Relaxed structures from a DFT study of Ti substituting for Ni at the Σ5 (310)[001] symmetric tilt grain boundary in CsCl-type NiAl

They can include metastable forms and reference structures, such as a clean host or a free molecule. Learned potentials proposed many of the starting structures, and made any amorphous part.

A periodic cell (Al84Ni83Ti), relaxed in r2SCAN with the first 24 atoms held:
168
Lattice="8.5913 0 0 0 9.056 0 0 0 26.1439" pbc="T T T"
Ni 0 1.01 0
Ni 2.864 1.01 0
Ni 5.728 1.01 0
Al 1.432 5.395 0
Al 4.296 5.395 0
Al 7.159 5.395 0
Ni 0 7.196 1.179
Ni 2.864 7.196 1.179
Ni 5.728 7.196 1.179
Al 1.432 2.71 1.275
Al 4.296 2.71 1.275
Al 7.159 2.71 1.275
Al 1.432 0.002 1.853
Al 4.296 0.002 1.853
Al 7.159 0.002 1.853
Al 1.432 0.002 24.291
Al 4.296 0.002 24.291
Al 7.159 0.002 24.291
Al 1.432 2.71 24.869
Al 4.296 2.71 24.869
Al 7.159 2.71 24.869
Ni 0 7.196 24.965
Ni 2.864 7.196 24.965
Ni 5.728 7.196 24.965
Ni 0 4.571 1.994
Ni 2.864 4.572 2
Ni 5.727 4.573 2
Al 1.431 6.336 2.908
Al 4.296 6.338 2.909
Al 7.161 6.336 2.908
Ni 0 1.766 2.955
Ni 2.863 1.767 2.956
Ni 5.728 1.767 2.957
Ni 0.001 8.165 3.731
Ni 2.863 8.167 3.733
Ni 5.731 8.167 3.733
Al 1.43 3.622 3.835
Al 4.296 3.622 3.834
Al 7.162 3.622 3.835
Al 1.429 0.886 4.714
Al 4.296 0.887 4.714
Al 7.163 0.886 4.715
Ni 0.002 5.43 4.717
Ni 2.862 5.431 4.72
Ni 5.731 5.432 4.721
Ni 0.001 2.695 5.65
Ni 2.861 2.697 5.642
Ni 5.734 2.697 5.642
Al 1.429 7.251 5.582
Al 4.297 7.253 5.573
Al 7.165 7.251 5.581
Al 1.429 4.515 6.525
Al 4.297 4.509 6.518
Al 7.165 4.515 6.525
Ni 0.001 9.049 6.503
Ni 2.861 9.045 6.491
Ni 5.733 9.045 6.492
Al 1.437 1.783 7.439
Al 4.297 1.791 7.422
Al 7.158 1.783 7.439
Ni 0.001 6.341 7.407
Ni 2.869 6.329 7.377
Ni 5.726 6.33 7.377
Ni 0.002 3.59 8.339
Ni 2.865 3.592 8.331
Ni 5.73 3.592 8.331
Al 1.437 8.151 8.296
Al 4.298 8.152 8.273
Al 7.159 8.151 8.296
Al 1.435 5.407 9.213
Al 4.298 5.378 9.209
Al 7.161 5.407 9.213
Ni 0.002 0.903 9.256
Ni 2.905 0.898 9.25
Ni 5.689 0.898 9.251
Ni 2.908 7.226 10.023
Ni 5.689 7.227 10.022
Al 1.442 2.697 10.144
Al 7.154 2.697 10.144
Ni 0.004 7.264 10.095
Al 4.299 2.706 10.169
Al 1.526 9.037 10.996
Al 7.071 9.036 10.995
Ni 0.002 4.461 11.061
Ni 2.846 4.465 11.083
Ni 5.751 4.466 11.083
Al 4.298 9.022 11.158
Al 4.299 6.338 11.793
Al 1.448 6.365 11.791
Al 7.149 6.366 11.791
Ni 0.003 1.763 11.866
Ni 2.858 1.808 11.89
Ni 5.738 1.806 11.891
Al 1.414 3.595 13.073
Al 4.3 3.621 13.073
Al 7.185 3.595 13.073
Ni 2.883 8.085 13.07
Ni 5.715 8.086 13.072
Ti 0.003 8.465 13.072
Ni 0.004 1.762 14.283
Ni 2.86 1.808 14.257
Ni 5.74 1.807 14.258
Al 4.3 6.338 14.353
Al 1.45 6.367 14.355
Al 7.15 6.367 14.355
Al 4.299 9.022 14.987
Ni 0.004 4.461 15.084
Ni 2.848 4.465 15.063
Ni 5.752 4.465 15.063
Al 1.527 9.036 15.151
Al 7.072 9.036 15.152
Al 1.443 2.698 16.003
Al 4.3 2.706 15.977
Al 7.156 2.698 16.003
Ni 2.909 7.225 16.125
Ni 5.689 7.225 16.125
Ni 0.005 7.265 16.051
Ni 0.004 0.904 16.892
Ni 2.907 0.898 16.896
Ni 5.691 0.897 16.896
Al 1.436 5.408 16.933
Al 4.299 5.379 16.938
Al 7.162 5.408 16.933
Ni 0.003 3.592 17.808
Ni 2.866 3.593 17.815
Ni 5.731 3.593 17.816
Al 1.438 8.15 17.85
Al 7.16 8.149 17.849
Al 4.298 8.151 17.872
Al 1.438 1.783 18.707
Al 4.298 1.792 18.723
Al 7.159 1.783 18.707
Ni 0.002 6.34 18.739
Ni 2.869 6.328 18.769
Ni 5.727 6.329 18.769
Al 1.43 4.515 19.62
Al 4.298 4.51 19.627
Al 7.165 4.515 19.62
Ni 0.002 9.049 19.642
Ni 2.861 9.045 19.654
Ni 5.734 9.045 19.654
Ni 0.002 2.695 20.495
Ni 2.861 2.698 20.503
Ni 5.734 2.698 20.502
Al 1.429 7.251 20.563
Al 4.297 7.251 20.571
Al 7.166 7.251 20.563
Al 1.43 0.887 21.43
Al 4.297 0.888 21.431
Al 7.163 0.887 21.43
Ni 0.002 5.43 21.427
Ni 2.862 5.431 21.424
Ni 5.732 5.432 21.424
Al 1.431 3.622 22.309
Al 4.297 3.623 22.31
Al 7.163 3.622 22.309
Ni 0.001 8.166 22.412
Ni 2.863 8.168 22.411
Ni 5.73 8.168 22.411
Ni 0 1.767 23.189
Ni 2.864 1.768 23.187
Ni 5.728 1.768 23.187
Al 1.432 6.336 23.236
Al 4.296 6.337 23.236
Al 7.16 6.336 23.236
Ni 0.001 4.572 24.15
Ni 2.864 4.573 24.145
Ni 5.728 4.573 24.145

A periodic cell (Al84Ni83Ti), relaxed in r2SCAN with the first 24 atoms held:
168
Lattice="8.5913 0 0 0 9.056 0 0 0 26.1439" pbc="T T T"
Ni 0 1.01 0
Ni 2.864 1.01 0
Ni 5.728 1.01 0
Al 1.432 5.395 0
Al 4.296 5.395 0
Al 7.159 5.395 0
Ni 0 7.196 1.179
Ni 2.864 7.196 1.179
Ni 5.728 7.196 1.179
Al 1.432 2.71 1.275
Al 4.296 2.71 1.275
Al 7.159 2.71 1.275
Al 1.432 0.002 1.853
Al 4.296 0.002 1.853
Al 7.159 0.002 1.853
Al 1.432 0.002 24.291
Al 4.296 0.002 24.291
Al 7.159 0.002 24.291
Al 1.432 2.71 24.869
Al 4.296 2.71 24.869
Al 7.159 2.71 24.869
Ni 0 7.196 24.965
Ni 2.864 7.196 24.965
Ni 5.728 7.196 24.965
Ni 0 4.559 2.003
Ni 2.864 4.558 2.007
Ni 5.728 4.559 2.006
Al 1.432 6.314 2.906
Al 4.296 6.314 2.905
Al 7.16 6.314 2.906
Ni 0 1.745 2.954
Ni 2.864 1.748 2.956
Ni 5.728 1.747 2.956
Ni 0.001 8.136 3.73
Ni 2.864 8.138 3.728
Ni 5.729 8.138 3.729
Al 1.432 3.586 3.84
Al 4.297 3.586 3.841
Al 7.162 3.586 3.84
Al 1.431 0.843 4.711
Al 4.297 0.843 4.711
Al 7.162 0.843 4.711
Ni 0.002 5.385 4.719
Ni 2.864 5.386 4.723
Ni 5.73 5.386 4.722
Ni 2.861 2.632 5.648
Ni 5.734 2.632 5.648
Al 1.432 7.198 5.57
Al 4.298 7.2 5.566
Al 7.163 7.198 5.57
Ni 0.002 2.633 5.652
Al 1.433 4.438 6.525
Al 4.298 4.434 6.523
Al 7.162 4.438 6.524
Ni 0.002 8.979 6.496
Ni 2.863 8.981 6.485
Ni 5.733 8.981 6.485
Al 1.431 1.697 7.445
Al 4.298 1.707 7.429
Al 7.165 1.697 7.445
Ni 0.002 6.257 7.369
Ni 2.867 6.255 7.359
Ni 5.73 6.255 7.359
Ni 0.002 3.496 8.342
Ni 2.861 3.489 8.345
Ni 5.736 3.488 8.346
Al 1.437 8.058 8.281
Al 4.299 8.066 8.266
Al 7.162 8.058 8.282
Al 1.437 5.302 9.193
Al 4.299 5.293 9.184
Al 7.161 5.302 9.193
Ni 0.004 0.774 9.296
Ni 2.89 0.792 9.258
Ni 5.708 0.792 9.258
Ni 0.005 7.113 10.046
Ni 2.9 7.131 10.011
Ni 5.7 7.132 10.011
Al 1.428 2.577 10.156
Al 4.3 2.591 10.162
Al 7.171 2.576 10.158
Al 1.51 8.851 11.026
Al 7.09 8.852 11.028
Ni 0.003 4.324 11.076
Ni 2.874 4.359 11.054
Ni 5.726 4.359 11.055
Al 4.3 8.944 11.133
Al 1.463 6.233 11.763
Al 7.138 6.234 11.763
Al 4.3 6.26 11.769
Ni 2.834 1.717 11.902
Ni 5.764 1.717 11.904
Ti 0.009 1.518 12.367
Ni 0.005 7.962 12.857
Ni 2.849 8.084 13.022
Ni 5.751 8.081 13.022
Al 4.3 3.628 13.076
Al 1.48 3.78 13.137
Al 7.121 3.778 13.136
Ni 2.805 1.994 14.274
Ni 5.793 1.996 14.275
Al 1.422 6.43 14.316
Al 7.178 6.43 14.316
Al 4.3 6.46 14.311
Ni 0.002 2.184 14.48
Al 1.386 0.11 14.823
Al 4.299 0.128 14.832
Al 7.212 0.111 14.821
Ni 2.893 4.622 15.105
Ni 5.706 4.623 15.105
Ni 0.003 4.609 15.196
Al 4.299 2.806 15.992
Ni 0.004 7.372 16.025
Ni 2.852 7.412 15.971
Ni 5.747 7.412 15.97
Al 1.521 2.857 16.101
Al 7.076 2.858 16.102
Ni 2.866 0.936 16.776
Ni 5.731 0.936 16.776
Ni 0.003 0.985 16.815
Al 1.454 5.552 16.944
Al 4.299 5.565 16.923
Al 7.143 5.552 16.944
Ni 0.003 3.706 17.818
Ni 2.911 3.737 17.849
Ni 5.685 3.737 17.85
Al 1.433 8.245 17.793
Al 4.298 8.235 17.781
Al 7.163 8.245 17.794
Al 4.298 1.849 18.648
Al 1.447 1.859 18.669
Al 7.149 1.859 18.669
Ni 0.003 6.432 18.755
Ni 2.871 6.444 18.76
Ni 5.724 6.443 18.76
Ni 0.002 0.066 19.596
Ni 2.87 0.055 19.593
Ni 5.725 0.055 19.592
Al 1.437 4.598 19.623
Al 4.297 4.615 19.649
Al 7.158 4.598 19.623
Ni 0.002 2.755 20.458
Ni 2.874 2.751 20.469
Ni 5.721 2.75 20.469
Al 1.433 7.323 20.556
Al 4.297 7.324 20.563
Al 7.161 7.323 20.556
Al 1.434 0.934 21.399
Al 4.296 0.93 21.401
Al 7.159 0.934 21.398
Ni 0.001 5.486 21.422
Ni 2.861 5.491 21.44
Ni 5.732 5.491 21.439
Al 1.432 3.651 22.295
Al 4.296 3.653 22.302
Al 7.161 3.651 22.295
Ni 0 8.208 22.405
Ni 2.863 8.203 22.411
Ni 5.729 8.203 22.411
Ni 0 1.786 23.175
Ni 2.863 1.787 23.173
Ni 5.728 1.787 23.172
Al 1.429 6.363 23.233
Al 4.296 6.363 23.236
Al 7.163 6.363 23.233
Ni 0 4.58 24.139
Ni 2.862 4.583 24.142
Ni 5.729 4.583 24.141

A periodic cell (Al84Ni83Ti), relaxed in r2SCAN with the first 24 atoms held:
168
Lattice="8.5913 0 0 0 9.056 0 0 0 26.1439" pbc="T T T"
Ni 0 1.01 0
Ni 2.864 1.01 0
Ni 5.728 1.01 0
Al 1.432 5.395 0
Al 4.296 5.395 0
Al 7.159 5.395 0
Ni 0 7.196 1.179
Ni 2.864 7.196 1.179
Ni 5.728 7.196 1.179
Al 1.432 2.71 1.275
Al 4.296 2.71 1.275
Al 7.159 2.71 1.275
Al 1.432 0.002 1.853
Al 4.296 0.002 1.853
Al 7.159 0.002 1.853
Al 1.432 0.002 24.291
Al 4.296 0.002 24.291
Al 7.159 0.002 24.291
Al 1.432 2.71 24.869
Al 4.296 2.71 24.869
Al 7.159 2.71 24.869
Ni 0 7.196 24.965
Ni 2.864 7.196 24.965
Ni 5.728 7.196 24.965
Ni 0 4.581 2.004
Ni 2.864 4.58 2.006
Ni 5.727 4.58 2.006
Al 1.434 6.356 2.915
Al 4.296 6.358 2.92
Al 7.159 6.356 2.916
Ni 0 1.782 2.959
Ni 2.865 1.787 2.966
Ni 5.727 1.787 2.967
Ni 0.001 8.193 3.74
Ni 2.864 8.198 3.738
Ni 5.729 8.198 3.738
Al 1.43 3.649 3.848
Al 7.163 3.649 3.848
Al 4.296 3.65 3.85
Al 1.426 0.931 4.73
Al 4.296 0.926 4.737
Al 7.166 0.93 4.73
Ni 0.002 5.474 4.722
Ni 2.86 5.474 4.732
Ni 5.733 5.474 4.732
Al 1.431 7.302 5.596
Al 4.297 7.307 5.596
Al 7.161 7.302 5.596
Ni 0.001 2.75 5.683
Ni 2.858 2.744 5.669
Ni 5.736 2.744 5.669
Ni 0.001 0.043 6.523
Ni 2.837 0.06 6.514
Ni 5.757 0.06 6.514
Al 1.427 4.581 6.546
Al 4.297 4.585 6.532
Al 7.167 4.581 6.546
Ni 0.001 6.418 7.416
Ni 2.854 6.41 7.417
Ni 5.74 6.409 7.418
Al 1.425 1.853 7.487
Al 4.297 1.853 7.464
Al 7.17 1.853 7.487
Ni 2.874 3.686 8.331
Ni 5.719 3.685 8.33
Al 1.419 8.24 8.343
Al 7.177 8.241 8.344
Al 4.298 8.264 8.253
Ni 0.001 3.711 8.392
Al 4.298 5.499 9.249
Ni 2.881 0.971 9.335
Ni 5.713 0.972 9.335
Al 1.454 5.525 9.265
Al 7.14 5.525 9.265
Ni 0.002 0.94 9.369
Ni 2.947 7.443 10.026
Ni 5.649 7.444 10.027
Al 1.469 2.782 10.136
Al 4.298 2.811 10.147
Al 7.127 2.782 10.136
Ni 0.003 7.368 10.191
Ni 2.881 4.534 11.174
Ni 5.715 4.534 11.175
Al 1.444 0.128 11.259
Al 4.297 0.089 11.265
Al 7.152 0.128 11.258
Ti 0.003 4.634 11.468
Al 4.298 6.457 11.792
Al 1.647 6.595 11.775
Al 6.95 6.596 11.775
Ni 2.896 1.948 11.891
Ni 5.7 1.947 11.893
Ni 0.003 2.043 11.911
Ni 0.003 7.987 13.053
Al 4.3 3.636 13.162
Ni 2.912 8.116 13.164
Ni 5.685 8.119 13.162
Al 1.577 3.499 13.295
Al 7.023 3.499 13.295
Ni 0.005 1.702 14.256
Ni 2.914 1.693 14.287
Ni 5.686 1.694 14.289
Al 1.433 6.209 14.282
Al 7.167 6.208 14.281
Al 4.3 6.266 14.346
Ni 0.005 4.388 15.048
Al 1.427 8.934 14.986
Al 7.173 8.934 14.985
Al 4.3 8.923 15.07
Ni 2.904 4.408 15.183
Ni 5.695 4.408 15.184
Al 1.442 2.607 16.004
Al 4.3 2.602 16.04
Al 7.158 2.608 16.004
Ni 0.004 7.164 16.022
Ni 2.836 7.153 16.055
Ni 5.764 7.152 16.055
Ni 0.004 0.793 16.836
Ni 2.854 0.782 16.862
Ni 5.745 0.782 16.862
Al 1.419 5.34 16.939
Al 7.18 5.34 16.939
Al 4.299 5.365 16.98
Ni 0.004 3.529 17.809
Ni 2.862 3.541 17.825
Ni 5.735 3.54 17.825
Al 1.422 8.072 17.824
Al 4.299 8.07 17.825
Al 7.176 8.072 17.824
Al 1.429 1.718 18.686
Al 4.298 1.716 18.691
Al 7.168 1.718 18.686
Ni 0.002 6.277 18.772
Ni 2.856 6.288 18.773
Ni 5.741 6.288 18.773
Al 1.43 4.463 19.625
Al 4.298 4.47 19.63
Al 7.166 4.463 19.625
Ni 0.002 8.989 19.631
Ni 2.86 8.988 19.616
Ni 5.735 8.988 19.616
Ni 0.002 2.643 20.492
Ni 2.862 2.65 20.476
Ni 5.733 2.649 20.476
Al 1.431 7.216 20.569
Al 4.297 7.218 20.564
Al 7.163 7.216 20.569
Al 1.436 0.85 21.417
Al 4.297 0.851 21.411
Al 7.158 0.85 21.416
Ni 0.002 5.4 21.431
Ni 2.865 5.404 21.429
Ni 5.729 5.404 21.429
Al 1.435 3.593 22.301
Al 4.297 3.593 22.297
Al 7.159 3.593 22.301
Ni 0.001 8.148 22.413
Ni 2.866 8.146 22.411
Ni 5.728 8.146 22.411
Ni 5.726 1.75 23.176
Ni 0 1.751 23.178
Ni 2.866 1.75 23.177
Al 1.433 6.322 23.238
Al 4.296 6.322 23.237
Al 7.16 6.322 23.238
Ni 0.001 4.561 24.137
Ni 2.866 4.562 24.14
Ni 5.727 4.561 24.14

A periodic cell (Al84Ni83Ti), relaxed in r2SCAN with the first 24 atoms held:
168
Lattice="8.5913 0 0 0 9.056 0 0 0 26.1439" pbc="T T T"
Ni 0 1.01 0
Ni 2.864 1.01 0
Ni 5.728 1.01 0
Al 1.432 5.395 0
Al 4.296 5.395 0
Al 7.159 5.395 0
Ni 0 7.196 1.179
Ni 2.864 7.196 1.179
Ni 5.728 7.196 1.179
Al 1.432 2.71 1.275
Al 4.296 2.71 1.275
Al 7.159 2.71 1.275
Al 1.432 0.002 1.853
Al 4.296 0.002 1.853
Al 7.159 0.002 1.853
Al 1.432 0.002 24.291
Al 4.296 0.002 24.291
Al 7.159 0.002 24.291
Al 1.432 2.71 24.869
Al 4.296 2.71 24.869
Al 7.159 2.71 24.869
Ni 0 7.196 24.965
Ni 2.864 7.196 24.965
Ni 5.728 7.196 24.965
Ni 0 4.575 2.007
Ni 2.861 4.578 2.011
Ni 5.731 4.578 2.011
Al 1.428 6.359 2.909
Al 4.296 6.36 2.902
Al 7.164 6.359 2.909
Ni 0 1.785 2.969
Ni 2.853 1.792 2.965
Ni 5.739 1.791 2.965
Ni 0.001 8.206 3.726
Ni 2.854 8.208 3.726
Ni 5.739 8.207 3.727
Al 4.297 3.646 3.846
Al 1.427 3.647 3.858
Al 7.166 3.647 3.859
Al 1.423 0.933 4.75
Al 4.296 0.948 4.71
Ni 0.001 5.492 4.73
Ni 2.863 5.479 4.701
Ni 5.731 5.48 4.701
Al 7.17 0.933 4.75
Al 4.296 7.317 5.545
Al 1.429 7.325 5.582
Al 7.165 7.325 5.582
Ni 0.001 2.741 5.707
Ni 2.866 2.741 5.69
Ni 5.728 2.74 5.69
Ni 2.913 0.061 6.49
Ni 5.68 0.06 6.49
Al 1.429 4.609 6.523
Al 4.297 4.574 6.498
Al 7.165 4.61 6.523
Ni 0.001 0.083 6.582
Ni 2.916 6.417 7.337
Ni 5.677 6.417 7.335
Ni 0.003 6.469 7.447
Al 4.298 1.838 7.538
Al 1.464 1.863 7.514
Al 7.13 1.863 7.514
Al 1.561 8.244 8.245
Al 7.035 8.242 8.244
Ni 0.002 3.739 8.33
Ni 2.868 3.765 8.31
Ni 5.727 3.767 8.31
Al 4.298 8.26 8.395
Al 1.454 5.597 9.236
Al 4.298 5.595 9.232
Al 7.142 5.597 9.235
Ni 0.002 0.979 9.342
Ni 2.8 0.883 9.533
Ni 5.798 0.88 9.536
Al 4.299 2.825 10.047
Al 1.458 2.866 10.105
Al 7.138 2.866 10.104
Ni 2.869 7.44 10.262
Ni 5.729 7.44 10.265
Ti 0.002 7.811 10.255
Ni 0.003 4.65 11.031
Ni 2.898 4.635 11.033
Ni 5.698 4.636 11.033
Al 4.298 0.153 11.53
Ni 0.002 2.116 11.792
Ni 2.941 2.184 11.849
Ni 5.656 2.185 11.849
Al 1.554 0.286 11.93
Al 7.043 0.286 11.935
Al 1.472 6.398 11.912
Al 4.298 6.417 11.894
Al 7.126 6.397 11.913
Al 1.431 3.659 13.108
Al 7.168 3.66 13.108
Al 4.299 3.708 13.155
Ni 0.005 7.899 13.251
Ni 2.934 7.909 13.341
Ni 5.662 7.909 13.341
Ni 0.004 1.625 14.153
Ni 2.855 1.626 14.17
Ni 5.745 1.625 14.17
Al 1.452 6.184 14.447
Al 7.147 6.184 14.448
Al 4.299 6.169 14.457
Ni 0.004 4.33 15.125
Al 1.437 8.905 15.056
Al 4.299 8.923 15.096
Al 7.162 8.904 15.055
Ni 2.862 4.307 15.152
Ni 5.736 4.307 15.152
Al 1.427 2.544 15.958
Al 4.299 2.539 15.965
Al 7.171 2.544 15.958
Ni 0.004 7.161 16.097
Ni 2.875 7.155 16.14
Ni 5.724 7.155 16.14
Ni 0.003 0.771 16.861
Ni 2.856 0.777 16.875
Ni 5.742 0.777 16.875
Al 1.432 5.301 16.981
Al 4.298 5.293 16.989
Al 7.166 5.3 16.981
Ni 0.003 3.473 17.797
Ni 2.861 3.466 17.796
Ni 5.736 3.466 17.796
Al 1.428 8.059 17.872
Al 4.299 8.066 17.883
Al 7.169 8.059 17.872
Al 1.429 1.688 18.703
Al 4.298 1.69 18.702
Al 7.167 1.688 18.703
Ni 0.003 6.256 18.799
Ni 2.862 6.261 18.794
Ni 5.733 6.261 18.794
Al 1.433 4.429 19.62
Al 4.298 4.429 19.619
Al 7.162 4.429 19.62
Ni 0.002 8.969 19.675
Ni 2.862 8.975 19.67
Ni 5.733 8.975 19.669
Ni 0.002 2.625 20.492
Ni 2.864 2.624 20.488
Ni 5.731 2.624 20.487
Al 1.434 7.192 20.586
Al 4.297 7.194 20.584
Al 7.161 7.192 20.586
Al 1.433 0.84 21.44
Al 4.297 0.84 21.436
Al 7.16 0.84 21.44
Ni 0.001 5.376 21.431
Ni 2.865 5.378 21.425
Ni 5.729 5.377 21.425
Al 1.434 3.581 22.303
Al 4.297 3.581 22.301
Al 7.16 3.581 22.303
Ni 0.001 8.134 22.421
Ni 2.865 8.135 22.422
Ni 5.728 8.135 22.421
Ni 0 1.747 23.19
Ni 2.865 1.746 23.189
Ni 5.726 1.746 23.188
Al 1.433 6.31 23.242
Al 4.296 6.31 23.24
Al 7.159 6.31 23.242
Ni 0 4.556 24.139
Ni 2.865 4.556 24.14
Ni 5.727 4.556 24.139

A periodic cell (Al84Ni83Ti, net moment 1.3 μB), relaxed in r2SCAN with the first 24 atoms held:
168
Lattice="8.5913 0 0 0 9.056 0 0 0 26.1439" pbc="T T T"
Ni 0 1.01 0
Ni 2.864 1.01 0
Ni 5.728 1.01 0
Al 1.432 5.395 0
Al 4.296 5.395 0
Al 7.159 5.395 0
Ni 0 7.196 1.179
Ni 2.864 7.196 1.179
Ni 5.728 7.196 1.179
Al 1.432 2.71 1.275
Al 4.296 2.71 1.275
Al 7.159 2.71 1.275
Al 1.432 0.002 1.853
Al 4.296 0.002 1.853
Al 7.159 0.002 1.853
Al 1.432 0.002 24.291
Al 4.296 0.002 24.291
Al 7.159 0.002 24.291
Al 1.432 2.71 24.869
Al 4.296 2.71 24.869
Al 7.159 2.71 24.869
Ni 0 7.196 24.965
Ni 2.864 7.196 24.965
Ni 5.728 7.196 24.965
Ni 0 4.58 2.004
Ni 2.865 4.58 2.006
Ni 5.727 4.58 2.006
Al 1.434 6.355 2.916
Al 4.296 6.356 2.921
Al 7.158 6.355 2.916
Ni 0 1.782 2.959
Ni 2.865 1.787 2.965
Ni 5.727 1.787 2.966
Ni 0.001 8.191 3.739
Ni 2.864 8.197 3.738
Ni 5.729 8.197 3.738
Al 1.43 3.648 3.849
Al 7.163 3.648 3.848
Al 4.296 3.648 3.851
Al 1.426 0.929 4.729
Al 4.296 0.926 4.736
Al 7.166 0.929 4.729
Ni 0.002 5.471 4.724
Ni 2.861 5.471 4.734
Ni 5.733 5.471 4.734
Al 1.431 7.3 5.595
Al 4.297 7.306 5.594
Al 7.162 7.3 5.595
Ni 0.001 2.747 5.682
Ni 2.857 2.742 5.67
Ni 5.737 2.742 5.67
Ni 0.001 0.042 6.522
Ni 2.837 0.059 6.511
Ni 5.756 0.059 6.511
Al 1.427 4.577 6.548
Al 4.297 4.58 6.535
Al 7.167 4.577 6.548
Ni 0.001 6.414 7.415
Ni 2.856 6.407 7.413
Ni 5.739 6.406 7.414
Al 1.424 1.85 7.488
Al 7.17 1.85 7.488
Al 4.297 1.851 7.463
Al 4.298 8.262 8.25
Ni 2.87 3.678 8.338
Ni 5.724 3.677 8.337
Al 1.419 8.237 8.339
Al 7.177 8.237 8.339
Ni 0.002 3.704 8.399
Al 4.298 5.49 9.245
Ni 2.88 0.968 9.333
Ni 5.715 0.969 9.333
Al 1.454 5.52 9.263
Al 7.141 5.52 9.263
Ni 0.002 0.937 9.365
Ni 2.947 7.429 10.015
Ni 5.649 7.431 10.016
Al 4.298 2.804 10.149
Al 1.464 2.777 10.152
Al 7.132 2.777 10.152
Ni 0.003 7.364 10.185
Al 1.448 0.119 11.245
Al 7.148 0.119 11.245
Ni 2.885 4.531 11.172
Ni 5.711 4.532 11.173
Al 4.298 0.076 11.25
Ti 0.003 4.649 11.481
Al 4.298 6.453 11.79
Al 1.653 6.597 11.773
Al 6.944 6.598 11.773
Ni 2.902 1.932 11.896
Ni 5.694 1.931 11.897
Ni 0.003 1.999 11.92
Ni 0.004 7.996 13.043
Al 4.3 3.635 13.161
Ni 2.916 8.12 13.164
Ni 5.681 8.122 13.162
Al 1.576 3.494 13.285
Al 7.023 3.494 13.284
Ni 0.004 1.711 14.264
Ni 2.914 1.699 14.29
Ni 5.686 1.7 14.291
Al 1.432 6.214 14.279
Al 7.168 6.213 14.279
Al 4.3 6.271 14.345
Ni 0.005 4.389 15.037
Al 1.426 8.939 14.983
Al 7.173 8.939 14.982
Al 4.3 8.929 15.071
Ni 2.904 4.412 15.179
Ni 5.696 4.412 15.179
Al 1.442 2.614 16.005
Al 4.3 2.608 16.041
Al 7.158 2.614 16.005
Ni 0.004 7.168 16.021
Ni 2.835 7.157 16.052
Ni 5.765 7.157 16.051
Ni 0.004 0.798 16.837
Ni 2.853 0.786 16.862
Ni 5.746 0.786 16.862
Al 1.418 5.343 16.935
Al 7.18 5.343 16.936
Al 4.299 5.369 16.977
Ni 0.004 3.533 17.81
Ni 2.862 3.545 17.825
Ni 5.736 3.545 17.825
Al 1.422 8.076 17.823
Al 4.299 8.073 17.823
Al 7.176 8.076 17.823
Al 1.429 1.722 18.686
Al 4.298 1.719 18.69
Al 7.168 1.722 18.686
Ni 0.002 6.28 18.77
Ni 2.856 6.291 18.77
Ni 5.741 6.291 18.77
Al 1.43 4.467 19.625
Al 4.298 4.473 19.629
Al 7.166 4.466 19.625
Ni 0.002 8.992 19.628
Ni 2.861 8.991 19.615
Ni 5.735 8.991 19.614
Ni 0.002 2.646 20.492
Ni 2.863 2.652 20.476
Ni 5.733 2.652 20.476
Al 1.431 7.218 20.568
Al 4.297 7.22 20.563
Al 7.163 7.218 20.567
Al 1.436 0.852 21.416
Al 4.297 0.853 21.41
Al 7.158 0.852 21.416
Ni 0.002 5.402 21.431
Ni 2.865 5.406 21.428
Ni 5.729 5.407 21.428
Al 1.435 3.595 22.301
Al 4.297 3.594 22.297
Al 7.158 3.595 22.301
Ni 0.001 8.149 22.412
Ni 2.866 8.148 22.411
Ni 5.728 8.147 22.41
Ni 0 1.752 23.178
Ni 2.866 1.751 23.177
Ni 5.726 1.751 23.176
Al 1.433 6.323 23.238
Al 4.296 6.323 23.237
Al 7.16 6.323 23.238
Ni 0.001 4.562 24.137
Ni 2.866 4.562 24.141
Ni 5.727 4.562 24.14
